Relaxed point defects in KAlTe2 (I4/mcm)

Each is one defect in a periodic cell, named by the atoms that it adds and removes. Nearby atoms may have rearranged, and its site needn't be the most stable one. Unless it was free, the lattice is the bulk crystal's, which may come from another functional.

Sb in place of one Te atom (Al12K12SbTe23, charge +1), relaxed in r2SCAN+rVV10:
48
Lattice="4.2807 4.2807 10.388 -4.2807 -4.2807 10.388 8.5614 -8.5614 0" pbc="T T T"
K 4.273 -4.359 1.734
K 0.051 -0.025 1.722
Te 2.987 -1.417 3.45
Te 5.685 -7.228 3.464
K 8.56 -8.517 5.167
K 4.29 -4.398 5.217
Al 0.052 -4.269 5.17
Al 8.507 -4.35 5.229
Te 2.699 -7.201 6.76
Te 1.508 -2.822 6.849
Te 5.762 -1.355 6.942
Te 2.895 1.452 6.888
Te 5.642 -9.929 7.014
Te 7.119 -5.768 6.994
Al 0.226 -4.315 8.549
K 4.352 -3.963 8.543
Al 3.983 -8.599 8.585
K 0.072 -0.05 8.612
Al 4.333 0.078 8.648
Al 8.57 -4.332 8.668
Te 2.757 -10.133 10.389
Sb 4.634 -6.711 10.384
Te 1.698 -5.841 10.383
Te 9.96 -5.792 10.384
Te -1.161 -3.028 10.384
Te 7.178 -2.881 10.385
Te 2.907 -1.32 10.387
Te 5.76 1.466 10.384
Al 8.568 -4.336 12.101
Al 4.335 0.078 12.123
Al 3.984 -8.597 12.187
Al 0.222 -4.321 12.218
K 4.356 -3.967 12.229
K 0.068 -0.05 12.155
Te 5.645 -9.927 13.758
Te 7.124 -5.772 13.784
Te 5.763 -1.353 13.829
Te 1.507 -2.825 13.911
Te 2.894 1.451 13.881
Te 2.699 -7.2 14.011
Al 8.511 -4.347 15.543
K 8.566 -8.523 15.602
K 4.286 -4.395 15.552
Al 0.055 -4.267 15.6
Te 5.687 -7.228 17.301
Te 2.989 -1.416 17.326
K 4.275 -4.365 19.034
K 0.044 -0.021 19.049

Sb in place of one Te atom (Al12K12SbTe23, charge +3), relaxed in r2SCAN+rVV10:
48
Lattice="4.2807 4.2807 10.388 -4.2807 -4.2807 10.388 8.5614 -8.5614 0" pbc="T T T"
K 4.149 -4.21 1.72
K 0.107 -0.14 1.724
Te 5.793 -7.049 3.383
Te 2.932 -1.39 3.462
Al 4.528 -8.586 5.23
K 4.272 -4.179 5.24
K 0.134 -0.105 5.175
Te 5.881 -10.184 6.802
Te 1.358 -2.865 6.862
Te 5.75 -1.325 6.94
Te 2.863 1.449 6.939
Te 3.173 -7.093 7.039
Te 7.344 -5.904 7.096
Al 4.532 -8.998 8.63
Al 0.011 -4.267 8.648
K 3.977 -3.562 8.671
K 0.167 -0.147 8.666
Al 4.308 0.098 8.691
Al 8.66 -4.272 8.773
Sb 5.252 -6.475 8.972
Te 2.891 -10.058 10.335
Te 1.488 -5.661 10.367
Te 7.135 -2.865 10.367
Te -1.419 -2.837 10.394
Te 5.769 1.452 10.411
Te 10 -5.749 10.462
Te 2.842 -1.196 10.505
Al 0.04 -4.252 12.115
K 4.273 -4.186 12.092
Al 8.593 -4.235 12.072
K 8.509 -8.536 12.185
Al 4.361 0.097 12.189
Al 3.457 -9.432 12.795
Te 1.425 -2.833 13.84
Te 2.786 -7.163 13.87
Te 7.228 -5.539 13.933
Te 5.736 -1.412 13.881
Te 2.852 1.453 13.87
Te 5.652 -10.067 13.993
Al 4.359 -8.385 15.548
Al 0.02 -4.232 15.59
K 4.226 -4.201 15.566
K 0.046 -0.062 15.597
Al 4.245 -0.024 15.555
Te 2.904 -1.438 17.332
Te 5.703 -7.137 17.351
K 4.267 -4.234 19.072
K 0.058 -0.133 19.055

Sb in place of one Te atom (Al12K12SbTe23, charge +2, atomic moments summing to 0.5 μB), relaxed in r2SCAN+rVV10:
48
Lattice="4.2807 4.2807 10.388 -4.2807 -4.2807 10.388 8.5614 -8.5614 0" pbc="T T T"
K 4.216 -4.34 1.743
K 0.083 -0.033 1.73
Te 5.691 -7.202 3.43
Te 2.977 -1.415 3.467
K 8.567 -8.519 5.172
K 4.264 -4.392 5.218
Al 0.045 -4.262 5.153
Al 8.501 -4.343 5.304
Te 2.672 -7.181 6.681
Te 1.508 -2.82 6.838
Te 5.671 -9.937 6.928
Te 5.743 -1.366 6.95
Te 2.897 1.466 6.9
Te 7.108 -5.776 7.036
Al 3.963 -8.636 8.362
Al 0.183 -4.28 8.513
K 4.339 -3.987 8.551
K 0.124 -0.037 8.616
Al 8.58 -4.33 8.683
Al 4.33 0.079 8.654
Te 2.843 -9.995 10.389
Sb 4.424 -6.891 10.385
Te 1.648 -5.814 10.384
Te 10.021 -5.748 10.384
Te -1.166 -3.006 10.384
Te 7.155 -2.897 10.385
Te 2.913 -1.329 10.389
Te 5.763 1.47 10.383
Al 8.576 -4.336 12.086
Al 4.332 0.082 12.116
K 4.343 -3.99 12.222
K 0.12 -0.037 12.154
Al 0.179 -4.285 12.255
Al 3.967 -8.626 12.41
Te 7.107 -5.777 13.741
Te 5.67 -9.937 13.843
Te 5.744 -1.365 13.82
Te 1.506 -2.82 13.923
Te 2.898 1.467 13.87
Te 2.67 -7.178 14.091
Al 8.506 -4.341 15.466
K 8.571 -8.527 15.598
K 4.261 -4.389 15.553
Al 0.048 -4.259 15.616
Te 5.694 -7.204 17.332
Te 2.976 -1.413 17.308
K 4.22 -4.346 19.025
K 0.079 -0.034 19.04
